Relaxed point defects in MgIn3Te4 (Pm-3m)

Each is one defect in a periodic cell, named by the atoms that it adds and removes. Nearby atoms may have rearranged, and its site needn't be the most stable one. Unless it was free, the lattice is the bulk crystal's, which may come from another functional.

One interstitial H atom (HIn12Mg4Te16), relaxed in r2SCAN with the lattice free:
33
Lattice="-6.1631 -6.2572 -6.163 -6.1631 -6.2572 6.1631 -6.1631 6.2572 6.163" pbc="T T T"
In -6.154 -3.135 -3.087
Te -9.238 -6.227 -0.025
Te -12.315 -3.121 -0.002
In -9.238 -3.135 -0.034
Te -6.16 -3.121 -0.002
Mg -12.317 -0.006 -0.003
Te -9.238 -0.023 -0.002
Mg -6.159 -0.006 -0.003
Te -9.238 -9.063 3.076
Te -12.338 -6.227 3.076
In -9.238 -6.161 3.076
Te -6.137 -6.227 3.076
Te -9.238 -3.179 3.076
In -12.348 -3.135 3.076
In -6.127 -3.135 3.076
In -9.238 -0.318 3.076
Te -12.316 -0.023 3.076
Te -6.16 -0.023 3.076
In -3.075 0.002 3.076
H -9.238 1.485 3.076
In -6.158 3.122 3.076
Te -3.075 3.124 3.076
Te -9.238 -6.227 6.177
In -15.401 -3.135 6.16
Te -12.315 -3.121 6.154
In -9.238 -3.135 6.186
Te -6.16 -3.121 6.154
Mg -12.317 -0.006 6.155
Te -9.238 -0.023 6.154
Mg -6.159 -0.006 6.155
In -9.238 3.122 6.155
In -9.238 0.002 9.239
Te -9.238 3.124 9.239
